Be2CuInTe4 (I-42m)

Be2CuInTe4 was derived from Be2CuGaTe4 (I-42m; itself a constructed crystal) by replacing Ga by In.

Method
Structure relaxed by HSE06 in the program VASP. Relaxed separately: r2SCAN (VASP) and the machine-learned potential SevenNet-l3i5.

Computing times, on virtual CPUs of a shared AMD EPYC server
Method | k-points | One run
HSE06 (VASP) | 2×2×2 | not given
r2SCAN (VASP) | 6×6×6 | not given
MS2 (GPAW) | 6×6×6 | 3.2 min on 4 CPUs
TASK (GPAW) | 6×6×6 | 4.3 min on 2 CPUs
DD-r2SCANH (VASP) | 4×4×4 | not given
SevenNet-l3i5 | n/a | under 1 s on 1 CPU
One run is the wall time to compute the 8-atom cell from scratch, at fixed geometry with those k-points, plus any analysis of its bands, orbitals and charges, which differs between methods. One run of DD-r2SCANH (VASP) leaves out the run for its permittivity. Semilocal runs correct the energies, forces and stresses of HSE06 (VASP) for a coarse k-mesh, and a single run's time leaves them out.

Spin-orbit coupling is left out of the properties listed below, though the crystal holds Te. The HSE06 k-mesh is coarse, which can put its gap about 0.1 eV off.

Structure
The crystal is tetragonal (I-42m). Its primitive cell in extended XYZ format, in Å:
8
Lattice="-2.9528 2.9528 6.0297 2.9528 -2.9528 6.0297 2.9528 2.9528 -6.0297" pbc="T T T"
Be 2.953 0 3.015
Be 0 2.953 3.015
Cu 0 0 0
In 0 0 6.03
Te -1.563 1.563 7.706
Te 1.563 1.563 4.353
Te 1.563 -1.563 7.706
Te 1.39 1.39 -1.677

Be has 4 Te at 2.48 Å; In has 4 Te at 2.77 Å; Cu has 4 Te at 2.58 Å.

Properties
Property | Method and value
Band gap (eV) | HSE06 gives 1.60, r2SCAN gives 1.04
Formation energy (eV/atom) | HSE06 gives −0.427, r2SCAN gives −0.384, SevenNet-l3i5 gives −0.292
Volume per atom (Å³) | HSE06 gives 26.29, r2SCAN gives 26.40, SevenNet-l3i5 gives 27.29
Bulk modulus (GPa) | HSE06 gives 55, r2SCAN gives 54, SevenNet-l3i5 gives 46
Harmonic-mean electron mass (m_e) | r2SCAN gives 0.340
Harmonic-mean hole mass (m_e) | r2SCAN gives 0.26

In HSE06 the gap is indirect; the conduction edge is mainly In s and Te p.

Stability
At 0 K, PBEsol in the program VASP finds no imaginary vibration at the zone centre.